Relaxed structures from a DFT study of a free-standing (100) film of 6 cation layers cut from brookite (Pbca) TiO2; indexed on a 9.2 × 5.4 × 5.1 Å cell, with 1 NH3 taken up on each face per 28 Å² cell

They can include metastable forms, forms that only their symmetry keeps from distorting, and reference structures, such as a clean host or a free molecule. Many lattices were held, and may come from another functional. Learned potentials proposed many of the starting structures, and made any amorphous part.

A film (6 H, 2 N, 24 O and 12 Ti atoms), relaxed in r2SCAN+rVV10:
44
Lattice="5.1229 0 0 0 5.4414 0 0 0 30.4" pbc="T T F"
H 2.391 5.04 7.023
N 2.741 4.794 7.943
H 3.738 5.02 7.951
H 2.63 3.783 8.086
O 0.259 0.838 8.468
O 2.845 2.023 8.55
Ti 1.788 0.698 9.409
Ti 4.334 1.957 9.6
O 3.538 0.774 10.631
O 0.991 1.903 10.627
O 4.223 3.56 10.647
O 1.643 4.625 10.681
Ti 0.694 3.331 11.765
Ti 3.226 4.806 11.855
O 2.375 3.312 12.736
O 4.92 4.833 12.748
O 2.374 0.586 13.1
O 4.929 2.126 13.095
Ti 0.706 0.556 14.028
Ti 3.288 2.149 14.028
O 4.17 0.808 15.12
O 1.608 1.912 15.116
O 3.502 3.529 15.28
O 0.941 4.633 15.285
Ti 1.843 3.277 16.372
Ti 4.384 4.87 16.373
O 0.175 3.308 17.301
O 2.744 4.847 17.306
O 0.174 0.592 17.664
O 2.752 2.113 17.653
Ti 4.446 2.086 18.546
Ti 1.855 0.611 18.635
O 0.907 1.905 19.72
O 3.45 0.84 19.753
O 4.136 3.496 19.77
O 1.56 4.624 19.773
Ti 3.339 4.679 20.801
Ti 0.762 3.42 20.992
O 2.291 3.559 21.933
O 4.828 4.745 21.85
H 5.042 1.063 22.314
H 3.934 2.301 22.45
N 4.931 2.074 22.457
H 0.159 2.321 23.377
